Relaxed structures: Ba4YSbO8

In Ba4YSbO8, every O atom was replaced by S or Se. Each began in the structure of Ba4YSbO8, and the atoms and the lattice relaxed within its symmetry.

Ba4YSbO8 (Cmmm), relaxed in PBEsol (Quantum ESPRESSO):
{"group": "Cmmm", "cell": {"a": 5.917, "b": 13.438, "c": 5.945}, "sites": [["Ba", "4i", 0, 0.353, 0], ["Ba", "4j", 0, 0.1481, 0.5], ["O", "4i", 0, 0.1662, 0], ["O", "4j", 0, 0.3478, 0.5], ["O", "8o", 0.2402, 0.5, 0.2657], ["Sb", "2c", 0, 0.5, 0.5], ["Y", "2a", 0, 0, 0]]}

Ba4YSbS8 (Cmmm), unstable to distortion according to a learned potential, relaxed in PBEsol (Quantum ESPRESSO):
{"group": "Cmmm", "cell": {"a": 7.056, "b": 15.684, "c": 7.068}, "sites": [["Ba", "4i", 0, 0.3588, 0], ["Ba", "4j", 0, 0.1416, 0.5], ["S", "4i", 0, 0.1693, 0], ["S", "4j", 0, 0.3393, 0.5], ["S", "8o", 0.2451, 0.5, 0.2596], ["Sb", "2c", 0, 0.5, 0.5], ["Y", "2a", 0, 0, 0]]}

Ba4YSbSe8 (Cmmm), unstable to distortion according to a learned potential, relaxed in PBEsol (Quantum ESPRESSO):
{"group": "Cmmm", "cell": {"a": 7.408, "b": 16.258, "c": 7.414}, "sites": [["Ba", "4i", 0, 0.3607, 0], ["Ba", "4j", 0, 0.1395, 0.5], ["Sb", "2c", 0, 0.5, 0.5], ["Se", "4i", 0, 0.1707, 0], ["Se", "4j", 0, 0.3358, 0.5], ["Se", "8o", 0.247, 0.5, 0.2573], ["Y", "2a", 0, 0, 0]]}
